Relaxed structures from a DFT study of one K atom on free-standing pristine monolayer 1H-MoSe2

They can include metastable forms and reference structures, such as a clean host or a free molecule. Learned potentials proposed many of the starting structures, and made any amorphous part.

A slab (KMo27Se54, net moment 1 μB), relaxed in r2SCAN+rVV10:
82
Lattice="14.8664 8.5831 0 -14.8664 8.5831 0 0 0 17" pbc="T T F"
Se -1.664 0.961 5.572
Se 1.646 0.959 5.587
Se -6.614 3.818 5.57
Se -3.313 3.819 5.572
Se -0.01 3.818 5.571
Se 3.302 3.819 5.572
Se 6.605 3.819 5.571
Se -11.566 6.677 5.587
Se -8.262 6.681 5.571
Se -4.961 6.678 5.568
Se -1.658 6.678 5.568
Se 1.646 6.677 5.57
Se 4.95 6.678 5.568
Se 8.254 6.679 5.568
Se 11.554 6.681 5.572
Se -9.91 9.542 5.572
Se -6.61 9.541 5.572
Se -3.31 9.539 5.568
Se -0.005 9.535 5.571
Se 3.298 9.536 5.571
Se 6.601 9.539 5.568
Se 9.902 9.541 5.571
Se -4.959 12.401 5.57
Se -1.657 12.396 5.571
Se 1.645 12.393 5.572
Se 4.949 12.396 5.572
Se -0.008 15.26 5.587
Mo -3.315 1.912 7.231
Mo -0.021 1.919 7.231
Mo 3.315 1.918 7.231
Mo -8.265 4.772 7.227
Mo -4.964 4.773 7.226
Mo -1.66 4.774 7.227
Mo 1.645 4.77 7.227
Mo 4.953 4.775 7.226
Mo 8.256 4.773 7.226
Mo -13.22 7.632 7.239
Mo -9.902 7.641 7.231
Mo -6.609 7.632 7.227
Mo -3.309 7.632 7.225
Mo -0.007 7.629 7.226
Mo 3.299 7.629 7.226
Mo 6.602 7.632 7.225
Mo 9.9 7.633 7.227
Mo 13.194 7.643 7.231
Mo -8.26 10.497 7.23
Mo -4.958 10.494 7.226
Mo -1.66 10.489 7.227
Mo 1.647 10.486 7.23
Mo 4.952 10.489 7.227
Mo 8.25 10.494 7.226
Mo -0.006 13.336 7.231
Mo 3.296 13.336 7.231
Mo -3.308 13.353 7.227
Se -1.668 0.963 8.889
Se 1.646 0.983 8.873
Se -6.613 3.818 8.882
Se -3.315 3.823 8.883
Se -0.012 3.826 8.884
Se 3.304 3.827 8.883
Se 6.606 3.824 8.883
Se -11.545 6.665 8.873
Se -8.254 6.679 8.884
Se -4.959 6.678 8.882
Se -1.659 6.68 8.882
Se 1.646 6.678 8.881
Se 4.952 6.679 8.882
Se 8.252 6.679 8.882
Se 11.545 6.679 8.882
Se -9.905 9.545 8.889
Se -6.605 9.541 8.883
Se -3.31 9.537 8.882
Se -0.009 9.532 8.882
Se 3.301 9.532 8.883
Se 6.602 9.537 8.882
Se 9.897 9.54 8.883
Se -4.961 12.4 8.881
Se -1.663 12.39 8.884
Se 1.645 12.387 8.889
Se 4.955 12.39 8.883
Se -0.029 15.247 8.873
K -13.226 7.635 11.432

A slab (KMo27Se54, net moment 1 μB), relaxed in r2SCAN+rVV10:
82
Lattice="14.8664 8.5831 0 -14.8664 8.5831 0 0 0 17" pbc="T T F"
Se -1.657 0.957 5.576
Se 1.655 0.958 5.576
Se -6.611 3.818 5.565
Se -3.31 3.819 5.567
Se -0.001 3.816 5.568
Se 3.308 3.82 5.567
Se 6.609 3.818 5.564
Se -11.561 6.675 5.571
Se -8.262 6.678 5.565
Se -4.959 6.676 5.562
Se -1.653 6.675 5.565
Se 1.651 6.676 5.565
Se 4.956 6.677 5.562
Se 8.259 6.678 5.565
Se 11.559 6.675 5.569
Se -9.906 9.538 5.565
Se -6.606 9.539 5.563
Se -3.306 9.534 5.562
Se -0.002 9.532 5.564
Se 3.304 9.535 5.563
Se 6.604 9.539 5.563
Se 9.904 9.538 5.566
Se -4.956 12.398 5.566
Se -1.653 12.391 5.565
Se 1.651 12.391 5.565
Se 4.952 12.397 5.566
Se -0.001 15.251 5.577
Mo -3.321 1.916 7.224
Mo -0.002 1.918 7.226
Mo 3.32 1.916 7.223
Mo -8.262 4.771 7.221
Mo -4.962 4.773 7.222
Mo -1.654 4.771 7.223
Mo 1.652 4.771 7.223
Mo 4.96 4.774 7.222
Mo 8.259 4.771 7.221
Mo -13.208 7.627 7.225
Mo -9.908 7.633 7.224
Mo -6.608 7.631 7.22
Mo -3.307 7.628 7.219
Mo -0.001 7.627 7.22
Mo 3.305 7.628 7.22
Mo 6.606 7.632 7.22
Mo 9.906 7.631 7.224
Mo 13.205 7.626 7.225
Mo -8.255 10.494 7.221
Mo -4.955 10.489 7.22
Mo -1.655 10.484 7.221
Mo 1.651 10.485 7.221
Mo 4.953 10.489 7.22
Mo 8.253 10.494 7.222
Mo -3.303 13.346 7.223
Mo -0.001 13.329 7.223
Mo 3.3 13.345 7.224
Se -1.67 0.966 8.866
Se 1.669 0.966 8.866
Se -6.612 3.818 8.877
Se -3.314 3.825 8.877
Se -0.001 3.824 8.88
Se 3.312 3.825 8.877
Se 6.61 3.819 8.877
Se -11.555 6.671 8.878
Se -8.257 6.678 8.877
Se -4.959 6.679 8.877
Se -1.655 6.679 8.876
Se 1.652 6.679 8.876
Se 4.957 6.679 8.877
Se 8.255 6.677 8.877
Se 11.553 6.671 8.879
Se -9.899 9.54 8.879
Se -6.604 9.538 8.875
Se -3.307 9.533 8.876
Se -0.002 9.53 8.876
Se 3.305 9.533 8.876
Se 6.602 9.538 8.877
Se 9.896 9.539 8.879
Se -4.958 12.394 8.876
Se -1.656 12.384 8.879
Se 1.654 12.384 8.879
Se 4.955 12.394 8.876
Se -0.002 15.235 8.864
K 0 17.15 11.438

A slab (KMo27Se54, net moment 1 μB), relaxed in r2SCAN+rVV10:
82
Lattice="14.8664 8.5831 0 -14.8664 8.5831 0 0 0 17" pbc="T T F"
Se -6.591 3.806 5.571
Se -3.292 3.806 5.572
Se 0.019 3.806 5.587
Se 3.329 3.808 5.573
Se -8.242 6.665 5.57
Se -4.939 6.666 5.571
Se -1.636 6.666 5.572
Se 1.675 6.665 5.571
Se 4.978 6.666 5.572
Se 8.279 6.665 5.57
Se -13.193 9.523 5.587
Se -9.889 9.528 5.572
Se -6.588 9.526 5.568
Se -3.285 9.525 5.568
Se 0.02 9.523 5.57
Se 3.323 9.525 5.568
Se 6.626 9.525 5.568
Se 9.927 9.528 5.571
Se 13.231 9.524 5.587
Se -8.237 12.388 5.571
Se -4.936 12.386 5.568
Se -1.633 12.383 5.571
Se 1.67 12.382 5.571
Se 4.975 12.386 5.568
Se -3.284 15.243 5.572
Se 0.02 15.24 5.573
Se 3.321 15.243 5.571
Mo -3.3 1.905 7.231
Mo 0.019 1.896 7.24
Mo -8.243 4.758 7.226
Mo -4.942 4.761 7.23
Mo -1.649 4.764 7.231
Mo 1.686 4.765 7.231
Mo 4.98 4.759 7.231
Mo -9.893 7.617 7.227
Mo -6.59 7.62 7.226
Mo -3.288 7.622 7.227
Mo 0.021 7.617 7.227
Mo 3.325 7.621 7.227
Mo 6.628 7.62 7.226
Mo 9.929 7.619 7.227
Mo -11.529 10.489 7.231
Mo -8.235 10.48 7.227
Mo -4.936 10.479 7.225
Mo -1.634 10.476 7.226
Mo 1.672 10.476 7.226
Mo 4.975 10.479 7.225
Mo 8.274 10.479 7.226
Mo -6.585 13.341 7.226
Mo -3.286 13.335 7.226
Mo 0.018 13.333 7.23
Mo 3.325 13.336 7.227
Mo -1.631 16.183 7.231
Mo 1.671 16.183 7.231
Se -3.296 3.809 8.888
Se 0.019 3.83 8.873
Se 3.333 3.81 8.889
Se -8.24 6.664 8.881
Se -4.941 6.671 8.883
Se -1.639 6.674 8.882
Se 1.677 6.673 8.884
Se 4.98 6.67 8.883
Se 8.278 6.665 8.881
Se -13.173 9.511 8.873
Se -9.88 9.525 8.882
Se -6.586 9.526 8.882
Se -3.287 9.526 8.882
Se 0.019 9.525 8.881
Se 3.324 9.527 8.882
Se 6.624 9.525 8.882
Se 9.919 9.526 8.883
Se 13.21 9.512 8.873
Se -8.232 12.387 8.883
Se -4.936 12.384 8.882
Se -1.636 12.379 8.883
Se 1.673 12.379 8.882
Se 4.976 12.384 8.882
Se 8.27 12.388 8.882
Se -3.29 15.237 8.882
Se 0.02 15.234 8.888
Se 3.328 15.237 8.884
K 0.018 1.894 11.432
